Relaxed structures from a DFT study of In on Si's site at the perfect 60° dislocation in Si (Fd-3m)

They can include metastable forms and reference structures, such as a clean host or a free molecule. Learned potentials proposed many of the starting structures, and made any amorphous part.

The defect in the dipole's cell (InSi575), relaxed in r2SCAN:
576
Lattice="18.2425 -18.9558 -1.0481 21.6862 18.9558 0.6063 0 0 15.3992" pbc="T T T"
Si 23.815 -0.399 -0.18
Si 25.94 0.483 -0.178
Si 17.624 -2.762 -0.064
Si 19.825 -16.201 0.01
Si 22.109 -15.403 0.021
Si 20.049 -6.724 0.048
Si 22.26 -5.925 0.046
Si 15.473 -3.598 0.004
Si 22.08 -3.558 -0.024
Si 24.28 -2.743 -0.007
Si 15.479 -15.433 0.063
Si 15.636 -13.083 0.134
Si 22.275 -13.034 0.07
Si 17.841 -12.252 0.087
Si 24.548 -12.27 0.111
Si 17.89 -9.892 0.106
Si 24.595 -9.875 0.107
Si 20.1 -9.088 0.08
Si 13.5 -6.834 0.143
Si 26.843 -6.647 0.118
Si 15.642 -5.951 0.084
Si 11.298 -3.179 0.138
Si 13.54 -9.152 0.173
Si 26.851 -9.074 0.165
Si 29.095 -5.754 0.175
Si 29.068 -3.291 0.155
Si 11.34 -9.883 0.342
Si 31.538 -2.633 0.342
Si 10.893 -0.932 0.328
Si 32.231 -0.325 0.445
Si 9.129 -6.143 0.479
Si 38.805 -0.423 0.516
Si 34.506 0.397 0.516
Si 6.914 -6.785 0.604
Si 9.145 -3.858 0.588
Si 34.946 2.732 0.727
Si 4.996 -2.746 0.756
Si 30.791 3.841 0.891
Si 33.023 6.768 0.878
Si 5.438 -0.411 0.968
Si 7.711 0.31 1.037
Si 1.152 0.412 0.975
Si 30.807 6.125 1.002
Si 29.047 0.909 1.145
Si 8.401 2.618 1.133
Si 28.597 9.866 1.139
Si 28.637 3.156 1.336
Si 10.842 3.288 1.342
Si 10.841 5.74 1.297
Si 26.436 6.817 1.337
Si 13.092 9.041 1.323
Si 26.397 9.135 1.308
Si 24.303 13.068 1.349
Si 17.673 5.913 1.433
Si 24.287 5.95 1.402
Si 13.098 6.622 1.366
Si 19.884 6.711 1.432
Si 19.833 9.075 1.401
Si 15.343 9.861 1.376
Si 22.044 9.882 1.376
Si 22.096 12.241 1.395
Si 15.389 12.258 1.37
Si 17.667 13.021 1.415
Si 24.464 15.419 1.42
Si 15.62 2.723 1.494
Si 22.302 2.75 1.545
Si 17.828 3.547 1.515
Si 24.448 3.602 1.486
Si 17.861 15.389 1.476
Si 20.138 16.188 1.483
Si 13.973 -0.457 1.671
Si 20.531 -0.41 1.727
Si 16.112 0.387 1.66
Si 22.709 0.407 1.734
Si 27.179 -0.292 1.751
Si 18.756 -15.4 1.944
Si 18.742 -3.57 1.882
Si 25.539 -3.494 1.939
Si 14.372 -2.808 1.921
Si 20.922 -2.76 1.874
Si 16.519 -16.238 1.968
Si 18.93 -13.039 2.002
Si 21.168 -12.238 1.996
Si 21.221 -9.87 2.005
Si 16.795 -9.1 2.035
Si 23.459 -9.079 2.021
Si 16.737 -6.746 2.01
Si 23.421 -6.698 1.983
Si 18.922 -5.93 1.965
Si 25.655 -5.881 2.02
Si 12.361 -3.91 2.044
Si 27.786 -2.609 2.013
Si 14.574 -12.264 2.066
Si 14.611 -9.927 2.095
Si 27.975 -9.92 2.11
Si 30.224 -6.615 2.13
Si 12.436 -6.191 2.12
Si 32.517 -5.878 2.242
Si 10.236 -9.164 2.304
Si 32.637 -3.489 2.28
Si 34.99 -2.762 2.347
Si 31.169 0.708 2.266
Si 10.23 -6.865 2.366
Si 35.502 -0.43 2.438
Si 8.13 -2.951 2.546
Si 37.771 0.38 2.455
Si 5.867 -5.964 2.551
Si 5.945 -3.638 2.649
Si 33.952 3.613 2.668
Si 10.848 -0.899 2.773
Si 31.747 2.934 2.759
Si 34.054 5.942 2.775
Si 2.196 -0.397 2.9
Si 4.483 0.406 2.937
Si 8.571 -0.67 2.957
Si 4.956 2.743 2.994
Si 29.714 6.827 2.976
Si 29.696 9.129 3.037
Si 7.301 3.466 3.059
Si 7.421 5.857 3.092
Si 27.548 6.046 3.243
Si 9.71 6.6 3.197
Si 11.964 9.903 3.219
Si 25.308 9.935 3.226
Si 12.149 2.622 3.322
Si 14.287 5.869 3.31
Si 16.519 6.691 3.347
Si 23.182 6.74 3.321
Si 16.481 9.072 3.31
Si 23.132 9.091 3.296
Si 18.72 9.859 3.328
Si 18.773 12.228 3.338
Si 25.347 12.261 3.26
Si 21.015 13.03 3.332
Si 25.553 2.8 3.418
Si 14.397 3.488 3.386
Si 21.169 3.559 3.448
Si 27.646 3.721 3.369
Si 21.001 5.918 3.364
Si 21.205 15.39 3.396
Si 23.445 16.22 3.375
Si 12.69 0.304 3.501
Si 18.986 2.749 3.462
Si 17.215 -0.425 3.627
Si 19.377 0.402 3.621
Si 23.923 -0.388 3.68
Si 26.093 0.491 3.68
Si 15.476 -3.604 3.849
Si 22.103 -3.552 3.812
Si 17.621 -2.769 3.792
Si 24.321 -2.739 3.834
Si 19.822 -16.197 3.859
Si 15.463 -15.434 3.899
Si 22.105 -15.395 3.87
Si 22.273 -13.028 3.919
Si 17.839 -12.253 3.934
Si 20.101 -9.086 3.928
Si 20.05 -6.72 3.895
Si 15.639 -5.959 3.939
Si 22.263 -5.921 3.895
Si 11.221 -2.999 3.853
Si 15.629 -13.079 3.972
Si 24.546 -12.265 3.958
Si 17.889 -9.892 3.954
Si 24.594 -9.872 3.955
Si 26.85 -9.073 4.015
Si 13.511 -6.875 4.048
Si 26.839 -6.647 3.969
Si 29.091 -5.76 4.031
Si 29.073 -3.309 3.976
Si 13.542 -9.185 4.052
Si 11.336 -9.908 4.198
Si 31.504 -2.642 4.192
Si 32.057 -0.305 4.21
Si 9.138 -6.097 4.317
Si 34.403 0.406 4.327
Si 6.924 -6.758 4.446
Si 9.138 -3.8 4.413
Si 38.809 -0.429 4.367
Si 5.026 -2.747 4.621
Si 34.92 2.732 4.561
Si 33.012 6.741 4.736
Si 1.136 0.418 4.817
Si 30.799 3.782 4.767
Si 5.543 -0.422 4.857
Si 30.798 6.079 4.864
Si 7.884 0.29 4.974
Si 8.436 2.626 4.993
Si 28.6 9.891 4.984
Si 10.848 5.748 5.15
Si 26.424 6.857 5.132
Si 26.394 9.167 5.129
Si 10.858 3.298 5.199
Si 24.289 5.953 5.237
Si 13.099 6.636 5.211
Si 13.086 9.063 5.165
Si 15.343 9.863 5.226
Si 22.047 9.881 5.23
Si 22.1 12.24 5.249
Si 15.388 12.257 5.226
Si 24.311 13.063 5.21
Si 15.611 2.718 5.342
Si 28.714 2.979 5.326
Si 24.44 3.602 5.322
Si 17.671 5.908 5.285
Si 19.884 6.706 5.286
Si 19.835 9.072 5.253
Si 17.664 13.018 5.264
Si 17.836 15.385 5.314
Si 24.488 15.417 5.282
Si 20.122 16.185 5.324
Si 22.296 2.754 5.384
Si 17.824 3.54 5.367
Si 13.841 -0.504 5.495
Si 16.009 0.372 5.496
Si 22.706 0.41 5.545
Si 20.542 -0.412 5.552
Si 18.748 -3.573 5.726
Si 20.927 -2.761 5.709
Si 27.239 -0.318 5.675
Si 16.504 -16.234 5.811
Si 18.748 -15.403 5.793
Si 21.165 -12.241 5.847
Si 23.416 -6.703 5.835
Si 18.929 -5.932 5.816
Si 12.288 -3.741 5.809
Si 25.534 -3.504 5.794
Si 14.374 -2.812 5.762
Si 27.788 -2.641 5.839
Si 18.925 -13.042 5.852
Si 14.592 -12.277 5.922
Si 21.218 -9.872 5.855
Si 16.8 -9.098 5.886
Si 23.456 -9.084 5.873
Si 16.746 -6.743 5.86
Si 12.387 -6.065 5.936
Si 25.651 -5.888 5.876
Si 14.628 -9.951 5.954
Si 27.975 -9.915 5.961
Si 30.222 -6.608 5.992
Si 10.239 -9.146 6.145
Si 32.514 -5.867 6.094
Si 32.634 -3.475 6.134
Si 10.221 -6.844 6.205
Si 34.988 -2.757 6.192
Si 31.366 0.652 6.227
Si 35.462 -0.418 6.251
Si 37.751 0.384 6.286
Si 5.884 -5.959 6.407
Si 8.191 -2.951 6.421
Si 29.087 0.88 6.411
Si 5.988 -3.63 6.514
Si 33.996 3.621 6.532
Si 31.809 2.934 6.634
Si 34.071 5.947 6.631
Si 2.178 -0.393 6.726
Si 4.444 0.417 6.744
Si 4.955 2.749 6.834
Si 29.706 6.848 6.815
Si 8.772 -0.727 6.915
Si 7.301 3.481 6.899
Si 7.42 5.867 6.937
Si 29.7 9.147 6.877
Si 9.709 6.607 7.045
Si 27.572 3.891 7.134
Si 27.5 6.172 7.06
Si 23.14 9.086 7.147
Si 11.964 9.908 7.072
Si 25.326 9.91 7.087
Si 25.364 12.247 7.116
Si 12.152 2.591 7.18
Si 25.544 2.814 7.245
Si 14.394 3.477 7.234
Si 14.284 5.86 7.153
Si 21.011 5.915 7.215
Si 16.515 6.687 7.196
Si 23.196 6.732 7.172
Si 16.478 9.068 7.159
Si 18.717 9.857 7.175
Si 18.771 12.225 7.185
Si 21.01 13.027 7.179
Si 21.198 15.387 7.232
Si 23.432 16.224 7.21
Si 18.993 2.747 7.312
Si 21.179 3.555 7.301
Si 17.218 -0.421 7.443
Si 12.753 0.278 7.424
Si 23.81 -0.399 7.509
Si 19.394 0.399 7.451
Si 25.937 0.478 7.482
Si 17.624 -2.763 7.635
Si 19.825 -16.201 7.706
Si 22.11 -15.402 7.719
Si 20.049 -6.724 7.748
Si 22.259 -5.925 7.748
Si 15.474 -3.599 7.704
Si 22.082 -3.559 7.651
Si 24.281 -2.742 7.671
Si 15.478 -15.434 7.763
Si 15.635 -13.083 7.833
Si 22.275 -13.034 7.769
Si 17.841 -12.252 7.786
Si 24.548 -12.27 7.81
Si 17.889 -9.892 7.805
Si 24.595 -9.875 7.808
Si 20.1 -9.088 7.78
Si 13.5 -6.834 7.843
Si 26.841 -6.647 7.824
Si 15.642 -5.951 7.784
Si 29.059 -3.29 7.815
Si 11.298 -3.18 7.84
Si 13.54 -9.152 7.872
Si 26.851 -9.074 7.868
Si 29.091 -5.753 7.898
Si 11.34 -9.882 8.042
Si 10.893 -0.932 8.029
Si 31.533 -2.634 8.066
Si 32.226 -0.325 8.15
Si 9.129 -6.143 8.18
Si 38.806 -0.423 8.207
Si 34.503 0.397 8.219
Si 6.914 -6.785 8.304
Si 9.145 -3.858 8.289
Si 34.944 2.732 8.428
Si 4.996 -2.746 8.454
Si 30.792 3.843 8.592
Si 33.023 6.769 8.578
Si 5.438 -0.411 8.666
Si 7.712 0.31 8.736
Si 1.153 0.412 8.669
Si 30.808 6.127 8.702
Si 8.401 2.618 8.831
Si 28.596 9.866 8.84
Si 29.035 0.909 8.859
Si 28.639 3.158 9.039
Si 10.842 3.288 9.04
Si 10.841 5.74 8.994
Si 26.436 6.817 9.038
Si 13.092 9.038 9.004
Si 26.397 9.135 9.009
Si 24.303 13.068 9.047
Si 17.674 5.912 9.132
Si 24.292 5.938 9.098
Si 13.099 6.62 9.052
Si 19.886 6.71 9.131
Si 19.834 9.074 9.101
Si 15.342 9.862 9.073
Si 22.045 9.88 9.075
Si 22.096 12.239 9.094
Si 15.387 12.26 9.077
Si 17.666 13.02 9.11
Si 17.863 15.389 9.15
Si 24.464 15.419 9.118
Si 15.622 2.722 9.194
Si 22.306 2.748 9.243
Si 17.83 3.546 9.214
Si 24.457 3.586 9.179
Si 20.139 16.188 9.165
Si 13.975 -0.458 9.372
Si 20.535 -0.412 9.424
Si 27.132 -0.26 9.412
Si 16.114 0.386 9.36
Si 22.712 0.406 9.431
Si 18.759 -15.4 9.642
Si 18.752 -3.568 9.577
Si 25.509 -3.489 9.611
Si 14.374 -2.808 9.622
Si 20.937 -2.761 9.566
Si 27.688 -2.544 9.591
Si 16.525 -16.237 9.665
Si 18.93 -13.039 9.7
Si 21.168 -12.239 9.695
Si 21.22 -9.871 9.704
Si 16.796 -9.099 9.735
Si 23.457 -9.081 9.722
Si 16.738 -6.745 9.71
Si 23.425 -6.698 9.684
Si 18.923 -5.929 9.665
Si 25.659 -5.88 9.727
Si 12.363 -3.909 9.745
Si 14.575 -12.263 9.766
Si 14.611 -9.927 9.794
Si 27.975 -9.926 9.811
Si 30.231 -6.662 9.835
Si 12.436 -6.191 9.82
Si 32.515 -5.875 9.949
Si 10.236 -9.164 10.004
Si 32.694 -3.482 9.982
Si 35.026 -2.765 10.027
Si 31.168 0.701 9.978
Si 10.23 -6.865 10.066
Si 35.518 -0.428 10.134
Si 37.781 0.381 10.149
Si 8.127 -2.951 10.247
Si 5.865 -5.964 10.251
Si 5.942 -3.638 10.35
Si 33.952 3.613 10.37
Si 10.848 -0.899 10.474
Si 31.746 2.931 10.459
Si 34.054 5.942 10.475
Si 2.194 -0.398 10.597
Si 4.481 0.404 10.634
Si 8.57 -0.669 10.657
Si 4.954 2.741 10.693
Si 29.714 6.827 10.676
Si 29.697 9.129 10.737
Si 7.3 3.463 10.758
Si 7.42 5.853 10.792
Si 27.548 6.045 10.944
Si 9.708 6.596 10.895
Si 11.975 9.877 10.901
Si 25.307 9.935 10.926
Si 12.149 2.623 11.021
Si 14.286 5.872 11.004
Si 16.519 6.691 11.044
Si 23.186 6.732 11.019
Si 16.479 9.072 11.009
Si 23.133 9.086 10.995
Si 18.718 9.86 11.025
Si 18.773 12.23 11.035
Si 25.345 12.261 10.96
Si 21.014 13.03 11.029
Si 25.554 2.794 11.123
Si 14.397 3.491 11.083
Si 21.173 3.558 11.148
Si 27.645 3.72 11.07
Si 21.003 5.917 11.064
Si 21.198 15.391 11.088
Si 23.44 16.22 11.07
Si 12.691 0.305 11.2
Si 18.99 2.747 11.161
Si 17.22 -0.424 11.328
Si 19.384 0.4 11.321
Si 23.918 -0.389 11.38
Si 26.086 0.487 11.385
Si 15.485 -3.603 11.548
Si 22.109 -3.551 11.513
Si 17.632 -2.768 11.491
Si 24.324 -2.738 11.536
Si 19.821 -16.2 11.559
Si 15.479 -15.421 11.598
Si 22.101 -15.4 11.569
Si 22.268 -13.037 11.619
Si 17.845 -12.248 11.634
Si 20.103 -9.084 11.628
Si 20.054 -6.718 11.594
Si 15.641 -5.958 11.639
Si 22.267 -5.92 11.595
Si 11.221 -2.999 11.553
Si 15.637 -13.071 11.672
Si 24.538 -12.278 11.657
Si 17.892 -9.889 11.653
Si 24.584 -9.891 11.655
Si 26.832 -9.096 11.715
Si 13.513 -6.875 11.747
Si 26.842 -6.685 11.671
Si 29.097 -5.878 11.734
In 29.134 -3.248 11.653
Si 13.543 -9.185 11.752
Si 11.337 -9.907 11.897
Si 31.675 -2.585 11.909
Si 32.139 -0.271 11.913
Si 9.137 -6.097 12.017
Si 34.448 0.439 12.028
Si 6.923 -6.758 12.145
Si 9.137 -3.799 12.113
Si 38.811 -0.43 12.066
Si 5.02 -2.748 12.321
Si 34.944 2.752 12.261
Si 33.013 6.741 12.436
Si 1.136 0.416 12.516
Si 30.798 3.782 12.467
Si 5.539 -0.423 12.557
Si 30.799 6.079 12.564
Si 7.881 0.289 12.674
Si 8.434 2.625 12.692
Si 28.599 9.89 12.684
Si 10.847 5.747 12.849
Si 26.423 6.857 12.833
Si 26.393 9.167 12.829
Si 10.857 3.297 12.899
Si 24.29 5.949 12.94
Si 13.099 6.633 12.91
Si 13.087 9.055 12.865
Si 15.342 9.861 12.925
Si 22.046 9.88 12.927
Si 22.098 12.241 12.947
Si 15.392 12.255 12.925
Si 24.309 13.064 12.909
Si 15.61 2.722 13.042
Si 28.714 2.974 13.025
Si 24.443 3.596 13.03
Si 17.67 5.909 12.984
Si 19.883 6.708 12.985
Si 19.833 9.074 12.952
Si 17.666 13.017 12.963
Si 17.847 15.384 13.013
Si 24.479 15.419 12.982
Si 20.126 16.184 13.023
Si 22.297 2.754 13.086
Si 17.825 3.541 13.065
Si 13.843 -0.503 13.195
Si 16.01 0.375 13.196
Si 20.547 -0.412 13.257
Si 22.711 0.411 13.25
Si 18.756 -3.571 13.43
Si 20.939 -2.761 13.416
Si 27.207 -0.303 13.415
Si 16.51 -16.233 13.512
Si 18.751 -15.403 13.494
Si 21.165 -12.243 13.547
Si 23.421 -6.704 13.534
Si 18.932 -5.93 13.515
Si 12.291 -3.741 13.507
Si 25.51 -3.501 13.522
Si 14.377 -2.812 13.459
Si 18.926 -13.042 13.552
Si 14.593 -12.276 13.621
Si 21.217 -9.873 13.556
Si 16.802 -9.096 13.585
Si 23.455 -9.086 13.571
Si 16.748 -6.742 13.56
Si 12.388 -6.065 13.635
Si 25.656 -5.889 13.569
Si 14.63 -9.95 13.654
Si 27.976 -9.922 13.66
Si 30.231 -6.653 13.686
Si 27.699 -2.592 13.663
Si 10.239 -9.146 13.844
Si 32.516 -5.868 13.789
Si 32.7 -3.472 13.841
Si 10.222 -6.844 13.905
Si 35.024 -2.759 13.91
Si 31.376 0.652 13.919
Si 35.479 -0.416 13.953
Si 37.761 0.384 13.989
Si 5.883 -5.959 14.106
Si 8.188 -2.951 14.12
Si 29.09 0.87 14.097
Si 5.986 -3.629 14.213
Si 33.998 3.623 14.231
Si 31.81 2.933 14.334
Si 34.072 5.948 14.331
Si 2.174 -0.394 14.429
Si 4.441 0.416 14.445
Si 4.953 2.747 14.535
Si 29.706 6.848 14.515
Si 8.77 -0.726 14.614
Si 7.3 3.478 14.599
Si 7.418 5.863 14.637
Si 29.7 9.147 14.576
Si 9.708 6.602 14.746
Si 27.569 3.888 14.832
Si 27.501 6.17 14.759
Si 23.139 9.088 14.846
Si 11.974 9.885 14.787
Si 25.325 9.911 14.786
Si 25.363 12.248 14.815
Si 12.151 2.592 14.879
Si 14.393 3.481 14.936
Si 14.282 5.865 14.858
Si 21.01 5.917 14.915
Si 16.515 6.687 14.896
Si 23.194 6.735 14.87
Si 16.477 9.068 14.859
Si 18.715 9.858 14.876
Si 18.77 12.227 14.886
Si 21.009 13.028 14.88
Si 21.19 15.388 14.939
Si 23.426 16.224 14.914
Si 18.992 2.748 15.012
Si 25.539 2.819 14.969
Si 21.178 3.556 15.001
Si 17.218 -0.42 15.144
Si 12.752 0.279 15.123
Si 19.394 0.4 15.152
